Relaxed structures: Fm-3m BaSe(100) on Pc Ag2ZnSiS4(010)

7 cells of BaSe(100) on 3 of Ag2ZnSiS4(010), with [01-3] along [201]; the film is strained by +1.4% and −2.6% in the plane and +0.5% along its normal. The learned potential PET-MAD placed the film on the substrate, for up to three pairs of terminations. DFT then relaxed up to 6 Å on each side of the interface, with the rest of the substrate held and the rest of the film rigid, and the same atoms of each slab alone.

The interface (36 Ag, 42 Ba, 72 S, 42 Se, 18 Si and 18 Zn atoms), relaxed in r2SCAN+rVV10:
228
Lattice="-6.4669 7.8577 0 -12.7392 -7.8577 0 0 0 50.4" pbc="T T F"
S -15.449 -1.639 6.749
S -9.046 -1.639 6.749
S -9.111 6.219 6.749
S -15.165 1.838 7.073
S -8.763 1.838 7.073
S -2.361 1.838 7.073
Ag -13.211 -2.028 7.628
Ag -6.809 -2.028 7.628
Ag -6.874 5.83 7.628
S -18.124 0.064 7.675
S -11.722 0.064 7.675
S -5.319 0.064 7.675
Zn -12.985 -5.975 7.813
Zn -13.05 1.883 7.813
Zn -6.648 1.883 7.813
Si -15.968 0.031 7.888
Si -9.566 0.031 7.888
Si -3.164 0.031 7.888
Ag -15.791 -3.739 8.101
Ag -9.389 -3.739 8.101
Ag -9.454 4.118 8.101
S -11.993 -4.028 8.446
S -12.057 3.829 8.446
S -5.655 3.829 8.446
S -15.353 -0.019 9.975
Ag -12.804 -0.023 10.029
S -8.951 -0.019 9.975
Ag -6.402 -0.023 10.029
S -2.549 -0.019 9.975
Ag -6.467 7.834 10.029
Si -12.731 -3.871 10.452
Si -6.329 -3.871 10.452
S -14.862 -3.784 10.521
S -8.46 -3.784 10.521
Si -6.394 3.987 10.452
S -8.525 4.074 10.521
Zn -15.95 -1.864 11.226
Zn -9.548 -1.864 11.226
Zn -3.146 -1.864 11.226
Ag -9.653 -5.877 11.286
S -11.888 -2.1 11.276
S -5.486 -2.1 11.276
Ag -9.718 1.981 11.286
Ag -3.316 1.981 11.286
S -5.551 5.757 11.276
S -12.144 -5.686 11.421
S -12.209 2.172 11.421
S -5.807 2.172 11.421
S -15.363 -1.73 13.498
S -8.961 -1.73 13.498
S -9.026 6.128 13.498
Ag -12.88 -1.953 13.632
Ag -6.478 -1.953 13.632
Ag -6.543 5.905 13.632
Zn -12.763 -5.831 13.671
S -15.152 1.79 13.655
S -8.75 1.79 13.655
S -2.348 1.79 13.655
Zn -12.828 2.027 13.671
Zn -6.426 2.027 13.671
S -18.115 0.139 14.423
S -11.713 0.139 14.423
S -5.311 0.139 14.423
Si -15.989 0.037 14.522
Si -9.587 0.037 14.522
Si -3.185 0.037 14.522
Ag -9.57 -3.929 14.726
Ag -9.635 3.929 14.726
Ag -3.233 3.929 14.726
S -12.091 -3.986 14.898
S -12.156 3.872 14.898
S -5.754 3.872 14.898
S -15.325 -0.057 16.549
S -8.923 -0.057 16.549
S -2.521 -0.057 16.549
Ag -12.804 0 16.721
Ag -6.402 0 16.721
Ag 0 0 16.721
Si -12.756 -3.892 16.925
Si -6.354 -3.892 16.925
Si -6.419 3.966 16.925
S -14.882 -3.79 17.024
S -8.48 -3.79 17.024
S -8.545 4.068 17.024
Ag -9.647 -5.882 17.815
S -11.918 -2.139 17.792
S -5.516 -2.139 17.792
Zn -15.996 -1.902 17.776
Zn -9.594 -1.902 17.776
Zn -3.192 -1.902 17.776
Ag -9.712 1.976 17.815
Ag -3.31 1.976 17.815
S -5.581 5.719 17.792
S -12.13 -5.658 17.949
S -12.194 2.199 17.949
S -5.792 2.199 17.949
S -8.987 -1.73 20.05
Ag -12.98 -1.805 20.106
Ag -6.518 -1.801 20.101
S -15.436 -1.744 20.064
Ag -6.608 5.979 20.126
S -9.101 6.106 20.063
Zn -12.761 -5.806 20.177
S -8.76 1.823 20.213
S -2.353 1.813 20.168
Zn -12.855 2.092 20.192
Zn -6.424 2.065 20.206
S -15.171 1.776 20.262
S -18.138 0.165 20.919
S -11.697 0.199 20.858
Si -3.21 0.086 21.022
S -5.334 0.195 21.01
Si -16.022 0.017 21.137
Si -9.585 0.045 21.06
S -12.111 -3.884 21.223
Ag -3.396 3.93 21.242
S -12.206 3.983 21.344
Ag -9.591 -3.952 21.356
Ag -9.625 3.895 21.438
S -5.908 3.936 21.435
Ag -12.919 -0.222 22.995
S -2.555 -0.114 23.052
S -8.956 -0.039 23.115
Si -12.731 -4 23.247
S -15.418 -0.177 23.194
Ag -6.45 7.679 23.222
Si -6.462 -3.9 23.368
Ag -6.404 0.014 23.385
Zn -9.904 5.714 23.434
S -14.875 -4.137 23.453
Si -6.315 3.898 23.549
S -8.569 -3.641 23.67
Ag -10.109 2.084 23.777
S -8.498 4.013 23.938
S -11.911 -5.69 24.194
S -12.505 2.095 24.232
S -12.086 -2.237 24.261
S -5.523 -2.218 24.321
S -5.381 5.671 24.282
Zn -15.712 -2.221 24.463
Zn -9.806 -1.761 24.484
S -5.728 2.164 24.513
Ag -15.807 1.899 24.647
Ag -1.778 1.553 24.86
Se -14.962 -2.197 26.817
Se -9.977 -1.175 26.855
Ba -8.199 1.749 26.934
Ba -12.061 -4.024 26.978
Ba -12.898 0.545 26.987
Ba -7.255 -2.965 27.073
Ba -17.764 -0.588 27.111
Ba -2.992 -1.825 27.194
Se -15.726 2.132 27.236
Ba -4.091 2.783 27.162
Se -5.654 -0.112 27.345
Se -1.318 1.101 27.308
Se -11.023 3.196 27.359
Se -6.702 4.549 27.476
Se -12.062 -3.954 30.325
Se -12.995 0.438 30.341
Ba -9.286 -5.678 30.442
Se -7.492 -2.909 30.416
Ba -14.841 -2.294 30.393
Ba -10.191 -1.176 30.378
Se -17.573 -0.589 30.427
Se -8.433 1.583 30.44
Se -2.935 -1.73 30.495
Ba -5.691 -0.068 30.483
Ba -1.154 1.067 30.496
Se -3.868 2.788 30.47
Ba -11.164 3.275 30.483
Ba -6.668 4.42 30.546
Se -9.296 -5.676 33.758
Ba -12.053 -3.993 33.758
Ba -7.489 -2.87 33.758
Se -14.811 -2.309 33.758
Ba -2.926 -1.748 33.758
Se -10.247 -1.186 33.758
Ba -17.568 -0.625 33.758
Se -5.684 -0.064 33.758
Ba -13.005 0.497 33.758
Se -1.12 1.059 33.758
Ba -8.441 1.62 33.758
Ba -3.878 2.743 33.758
Se -11.199 3.304 33.758
Se -6.635 4.426 33.758
Ba -9.296 -5.676 37.078
Se -12.053 -3.993 37.078
Se -7.489 -2.87 37.078
Ba -14.811 -2.309 37.078
Se -2.926 -1.748 37.078
Ba -10.247 -1.186 37.078
Se -17.568 -0.625 37.078
Ba -5.684 -0.064 37.078
Se -13.005 0.497 37.078
Ba -1.12 1.059 37.078
Se -8.441 1.62 37.078
Se -3.878 2.743 37.078
Ba -11.199 3.304 37.078
Ba -6.635 4.426 37.078
Se -9.295 -5.676 40.398
Ba -12.051 -3.99 40.403
Ba -7.488 -2.867 40.403
Se -14.81 -2.308 40.398
Ba -2.924 -1.745 40.403
Se -10.247 -1.186 40.398
Ba -17.566 -0.622 40.403
Se -5.683 -0.063 40.398
Ba -13.003 0.5 40.403
Se -1.119 1.059 40.398
Ba -8.439 1.623 40.403
Ba -3.876 2.745 40.403
Se -11.198 3.304 40.398
Se -6.635 4.427 40.398
Ba -9.296 -5.68 43.641
Ba -14.812 -2.313 43.641
Ba -10.248 -1.19 43.641
Ba -5.684 -0.068 43.641
Ba -1.121 1.055 43.641
Ba -11.2 3.3 43.641
Ba -6.636 4.423 43.641
Se -12.053 -3.996 43.664
Se -7.49 -2.873 43.664
Se -2.926 -1.751 43.664
Se -17.569 -0.628 43.664
Se -13.005 0.494 43.664
Se -8.441 1.617 43.664
Se -3.878 2.74 43.664

The strained slab of Fm-3m BaSe(100) alone (42 Ba and 42 Se atoms), relaxed in r2SCAN+rVV10:
84
Lattice="-6.4669 7.8577 0 -12.7392 -7.8577 0 0 0 30.24" pbc="T T F"
Se -9.303 -5.68 6.874
Ba -12.062 -3.998 6.897
Ba -7.498 -2.875 6.897
Se -14.818 -2.313 6.874
Ba -2.934 -1.753 6.897
Se -10.255 -1.19 6.874
Ba -17.577 -0.63 6.897
Se -5.691 -0.068 6.874
Ba -13.013 0.492 6.897
Se -1.127 1.055 6.874
Ba -8.45 1.615 6.897
Ba -3.886 2.737 6.897
Se -11.206 3.3 6.874
Se -6.643 4.423 6.874
Ba -9.304 -5.678 10.135
Se -12.061 -3.993 10.14
Se -7.498 -2.87 10.14
Ba -14.819 -2.31 10.135
Se -2.934 -1.748 10.14
Ba -10.255 -1.187 10.135
Se -17.577 -0.625 10.14
Ba -5.692 -0.065 10.135
Se -13.013 0.497 10.14
Ba -1.128 1.058 10.135
Se -8.449 1.62 10.14
Se -3.886 2.742 10.14
Ba -11.207 3.303 10.135
Ba -6.643 4.425 10.135
Se -9.303 -5.678 13.46
Ba -12.061 -3.994 13.46
Ba -7.497 -2.871 13.46
Se -14.818 -2.31 13.46
Ba -2.934 -1.749 13.46
Se -10.255 -1.187 13.46
Ba -17.576 -0.626 13.46
Se -5.691 -0.065 13.46
Ba -13.012 0.496 13.46
Se -1.128 1.058 13.46
Ba -8.449 1.619 13.46
Ba -3.885 2.741 13.46
Se -11.206 3.303 13.46
Se -6.643 4.425 13.46
Ba -9.303 -5.678 16.78
Se -12.061 -3.994 16.78
Se -7.497 -2.871 16.78
Ba -14.818 -2.31 16.78
Se -2.934 -1.749 16.78
Ba -10.255 -1.187 16.78
Se -17.576 -0.626 16.78
Ba -5.691 -0.065 16.78
Se -13.012 0.496 16.78
Ba -1.128 1.058 16.78
Se -8.449 1.619 16.78
Se -3.885 2.741 16.78
Ba -11.206 3.303 16.78
Ba -6.643 4.425 16.78
Se -9.303 -5.677 20.1
Ba -12.059 -3.991 20.105
Ba -7.495 -2.868 20.105
Se -14.818 -2.309 20.1
Ba -2.932 -1.746 20.105
Se -10.254 -1.187 20.1
Ba -17.574 -0.623 20.105
Se -5.691 -0.064 20.1
Ba -13.01 0.499 20.105
Se -1.127 1.058 20.1
Ba -8.447 1.622 20.105
Ba -3.883 2.744 20.105
Se -11.206 3.303 20.1
Se -6.642 4.426 20.1
Ba -9.304 -5.681 23.343
Ba -14.819 -2.314 23.343
Ba -10.256 -1.191 23.343
Ba -5.692 -0.069 23.343
Ba -1.128 1.054 23.343
Ba -11.207 3.299 23.343
Ba -6.644 4.421 23.343
Se -12.061 -3.997 23.366
Se -7.497 -2.874 23.366
Se -2.934 -1.752 23.366
Se -17.576 -0.629 23.366
Se -13.013 0.493 23.366
Se -8.449 1.616 23.366
Se -3.885 2.739 23.366
